Relaxed surfaces of Zr3In2N (P4132)

Miller indices refer to the conventional cell with roughly a = 7.6 Å. A slab's termination, or an adsorbate's site, needn't be the most stable one. Unless it was free, the lattice is the bulk crystal's, which may come from another functional.

A (110) slab (16 In, 8 N and 24 Zr atoms, net moment 3.7 μB), relaxed in r2SCAN:
48
Lattice="7.5969 0 0 0 10.7437 0 0 0 24.8322" pbc="T T F"
In 5.234 0.066 7.538
In 4.262 7.992 7.538
Zr 5.947 2.968 7.76
Zr 3.549 5.09 7.76
In 3.059 2.011 8.075
In 6.437 6.047 8.075
Zr 0.339 0.778 8.886
Zr 1.56 7.279 8.886
N 0.95 9.401 8.923
Zr 0.95 4.029 9.288
Zr 6.512 8.936 9.621
Zr 2.985 9.866 9.621
N 6.645 2.658 9.753
N 2.851 5.4 9.753
Zr 4.748 4.029 10.227
Zr 5.425 0.862 10.644
Zr 4.071 7.196 10.644
In 2.458 1.928 10.98
In 7.038 6.13 10.98
N 4.748 9.401 11.068
In 0.517 0.007 11.841
In 1.382 8.051 11.841
Zr 7.303 3.119 11.955
Zr 2.193 4.939 11.955
Zr 5.992 8.491 12.878
Zr 3.505 10.31 12.878
In 4.315 2.679 12.991
In 5.181 5.379 12.991
N 0.95 4.029 13.764
In 6.256 0.758 13.852
In 3.24 7.3 13.852
Zr 1.626 1.824 14.189
Zr 0.273 6.233 14.189
Zr 0.95 9.401 14.605
N 2.846 0.028 15.08
N 6.65 8.029 15.08
Zr 6.783 3.564 15.211
Zr 2.713 4.494 15.211
Zr 4.748 9.401 15.544
Zr 4.137 1.907 15.946
N 4.748 4.029 15.91
Zr 5.359 6.15 15.946
In 6.858 0.675 16.758
In 2.639 7.383 16.758
Zr 7.347 8.34 17.072
Zr 2.149 10.462 17.072
In 1.436 2.62 17.294
In 0.464 5.437 17.294

A (111) slab (24 In, 12 N and 36 Zr atoms, net moment 6.3 μB), relaxed in r2SCAN with the first 24 atoms held:
72
Lattice="10.7437 0 0 5.3718 9.3043 0 0 0 27.414" pbc="T T F"
Zr 1.774 0 11.886
N 8.058 0 11.886
Zr 9.856 1.537 11.886
N 1.343 2.326 11.886
N 6.715 6.978 11.886
Zr 4.485 7.768 11.886
Zr 6.715 1.8 12.63
Zr 3.573 2.589 12.63
Zr 5.828 4.915 12.63
In 8.794 4.227 13.23
In 13.43 5.502 13.23
In 10.008 8.879 13.23
In 10.744 6.203 13.726
N 5.372 3.101 14.079
Zr 11.655 3.101 14.079
Zr 7.602 6.964 14.079
Zr 12.974 8.543 14.079
In 0 0 14.432
In 2.686 0.701 14.928
In 8.794 1.976 14.928
In 4.636 6.628 14.928
Zr 5.828 1.288 15.528
Zr 3.573 3.614 15.528
Zr 6.715 4.403 15.528
Zr 4.36 1.707 7.604
Zr 7.086 2.922 7.604
Zr 4.67 4.675 7.604
N 6.325 0.869 7.883
N 2.962 3.393 7.883
N 6.829 5.043 7.883
Zr 12.183 4.959 8.321
Zr 8.947 5.578 8.321
Zr 11.101 8.071 8.321
In 10.002 2.693 8.5
In 14.154 7.316 8.5
In 8.075 8.6 8.5
In 0 0 9.302
Zr 7.658 0.674 9.683
Zr 2.127 2.335 9.683
N 10.744 6.203 9.662
Zr 6.331 6.295 9.683
In 5.372 3.101 10.164
In 4.515 0.414 10.556
In 8.128 3.704 10.556
In 3.472 5.187 10.556
Zr 11.203 4.393 11.128
Zr 8.946 6.71 11.128
Zr 12.081 7.506 11.128
N 12.111 3.855 16.264
Zr 9.89 4.633 16.298
N 8.027 6.192 16.264
Zr 12.53 6.248 16.298
Zr 9.811 7.727 16.298
N 12.093 8.561 16.264
Zr 11.205 1.795 16.958
Zr 6.695 8.007 16.958
Zr 14.33 8.807 16.958
In 3.474 1.113 17.662
In 8.043 2.452 17.662
In 4.598 5.739 17.662
N 0 0 18.319
Zr 12.833 3.947 18.325
Zr 7.746 5.522 18.325
Zr 11.653 9.14 18.325
In 5.372 3.101 18.359
In 10.744 6.203 18.894
In 10.067 3.461 19.556
In 13.456 6.988 19.556
In 8.708 8.16 19.556
Zr 9.135 0.558 19.769
Zr 1.288 1.114 19.769
Zr 5.692 7.632 19.769

A (210) slab (24 In, 12 N and 36 Zr atoms, net moment 4.3 μB), relaxed in r2SCAN:
72
Lattice="7.5969 0 0 0 16.9872 0 0 0 24.8901" pbc="T T F"
In 5.266 4.474 7.499
Zr 1.688 0.66 7.748
In 2.23 12.145 7.835
Zr 4.279 14.462 7.815
In 0.66 9.682 7.896
N 3.001 15.984 8.05
N 1.014 2.682 8.267
Zr 6.052 7.27 8.437
In 3.154 6.2 8.502
In 6.883 16.007 8.768
Zr 6.551 2.119 8.913
Zr 0.393 4.772 8.864
Zr 3.535 9.295 9.025
Zr 3.024 2.988 9.108
Zr 7.266 12.994 9.391
Zr 4.079 0.23 9.504
Zr 2.103 14.671 9.747
In 6.288 10.076 9.951
In 4.255 12.18 9.96
Zr 1.043 7.73 10.218
N 6.735 6.352 10.265
N 4.811 2.176 10.396
Zr 5.484 4.367 10.621
In 1.259 0.556 10.681
Zr 1.577 10.928 10.835
In 5.174 14.732 10.919
Zr 4.778 7.511 11.135
N 2.909 8.919 11.067
In 2.516 5.233 11.24
N 0.872 13.165 11.168
In 0.577 3.157 11.498
Zr 6.056 0.681 11.861
Zr 6.536 12.321 12.317
In 3.253 16.288 12.341
Zr 3.574 2.421 12.369
Zr 0.286 15.108 12.352
Zr 7.373 6.072 12.521
In 7.051 9.193 12.549
Zr 4.084 10.373 12.538
Zr 2.737 13.16 12.573
Zr 2.257 7.812 13.03
In 4.375 5.337 13.392
In 6.315 3.261 13.65
N 4.671 12.316 13.722
Zr 0.98 0.983 13.755
N 6.708 16.562 13.823
In 1.375 10.749 13.971
Zr 5.376 14.553 14.055
In 5.057 7.937 14.209
Zr 1.685 4.126 14.269
N 1.013 6.318 14.494
N 2.936 2.142 14.625
Zr 4.841 0.764 14.672
In 0.456 13.3 14.93
In 2.49 15.405 14.939
Zr 5.901 10.81 15.143
Zr 0.281 8.264 15.386
Zr 3.467 12.486 15.499
Zr 6.823 5.506 15.782
Zr 7.334 16.186 15.865
Zr 4.192 3.722 16.027
Zr 2.753 6.375 15.977
In 3.084 9.473 16.122
In 6.953 2.294 16.388
Zr 2.254 1.223 16.453
N 4.813 5.812 16.623
N 6.799 9.497 16.84
In 4.458 15.799 16.994
Zr 5.487 7.834 17.142
Zr 0.481 11.019 17.075
In 6.028 13.336 17.055
In 1.467 4.02 17.391

A (221) slab (40 In, 20 N and 60 Zr atoms, net moment 10.1 μB), relaxed in r2SCAN with the first 41 atoms held:
120
Lattice="10.7437 0 0 5.3718 16.1155 0 0 0 27.1715" pbc="T T F"
In 5.372 5.617 11.359
Zr 8.945 9.393 11.43
Zr 7.146 12.087 11.442
N 13.43 12.087 11.442
In 10.744 2.441 11.524
Zr 8.945 14.781 11.453
In 8.794 0.405 11.585
In 8.058 6.426 11.645
Zr 7.602 3.269 11.656
Zr 12.087 14.021 11.668
Zr 4.485 10.608 11.86
Zr 11.199 7.154 12.063
N 6.715 9.848 12.075
In 4.636 3.177 12.565
Zr 6.283 15.668 12.708
N 10.744 15.668 12.708
In 10.008 12.044 12.851
N 12.087 5.372 13.341
Zr 5.828 8.066 13.352
Zr 9.856 4.612 13.556
Zr 6.715 1.199 13.748
In 13.43 8.794 13.77
Zr 12.974 11.951 13.759
In 14.166 14.816 13.831
In 5.372 12.78 13.892
Zr 3.573 0.44 13.962
Zr 1.774 3.134 13.974
N 8.058 3.134 13.974
Zr 3.573 5.828 13.985
In 8.794 7.567 14.117
In 10.744 9.603 14.056
Zr 6.715 5.068 14.2
Zr 7.602 10.432 14.189
In 8.058 13.589 14.178
Zr 9.856 1.655 14.392
N 1.343 0.895 14.607
Zr 11.199 14.317 14.595
In 4.636 10.339 15.097
N 5.372 6.715 15.24
Zr 11.655 6.715 15.24
In 4.636 3.091 15.383
In 9.894 5.139 7.433
In 4.703 13.88 7.667
Zr 6.229 1.685 7.822
N 10.859 1.74 8.361
In 3.41 0.635 8.465
Zr 1.398 3.303 8.533
Zr 10.995 9.698 8.508
In 8.073 10.536 8.485
Zr 4.514 6.37 8.566
N 6.652 6.967 8.742
In 3.318 9.247 8.688
In 10.686 14.622 8.733
Zr 7.14 4.88 8.813
Zr 7.486 13.718 8.838
Zr 8.958 2.227 8.921
Zr 8.796 7.554 8.928
In 5.348 11.373 8.945
N 2.856 4.977 9.001
In 13.414 15.375 8.951
Zr 12.067 6.757 9.105
Zr 13.127 12.179 9.247
Zr 4.504 3.462 9.436
Zr 0.562 0.05 9.486
N 6.74 2.682 9.579
In 9.991 12.154 9.962
Zr 6.241 8.635 10.138
N 10.738 8.446 10.189
In 9.986 4.88 10.297
Zr 5.83 0.871 10.832
N 6.754 14.349 10.783
Zr 15.248 13.585 11.016
In 2.711 1.605 11.184
In 3.431 7.721 11.222
Zr 12.085 10.159 11.239
Zr 2.201 4.77 11.269
N 12.085 12.539 15.871
Zr 5.793 15.236 15.898
Zr 9.848 11.782 16.083
Zr 7.662 2.97 16.213
Zr 6.7 8.328 16.279
In 13.492 16.021 16.289
In 8.77 5.905 16.403
In 5.378 0.617 16.507
In 10.723 3.791 16.503
Zr 3.577 7.563 16.529
N 8.013 10.314 16.516
Zr 12.536 10.34 16.496
Zr 14.292 13.003 16.508
Zr 2.226 1.47 16.667
Zr 6.703 12.259 16.702
In 8.818 14.644 16.717
In 2.72 4.649 16.762
Zr 9.883 8.838 16.956
Zr 5.842 5.351 17.144
N 12.09 8.053 17.132
N 5.36 13.899 17.742
Zr 11.648 13.77 17.817
In 4.612 10.182 18.01
In 10.003 1.422 18.053
N 6.691 3.515 18.282
Zr 11.277 6.285 18.336
Zr 4.631 2.831 18.548
Zr 7.764 10.203 18.653
Zr 6.754 15.532 18.758
Zr 8.564 4.095 18.931
N 2.849 1.314 19.037
Zr 7.136 1.303 18.995
In 8.293 7.135 19.023
In 10.717 10.954 19.025
Zr 14.26 14.786 18.958
Zr 12.781 8.719 19.059
Zr 1.599 3.026 19.163
In 5.44 7.693 19.181
N 12.093 15.373 19.233
In 8.733 13.099 19.266
Zr 9.873 16.018 19.333
Zr 5.642 12.629 19.434
In 3.338 5.66 19.467
In 13.441 11.841 19.478
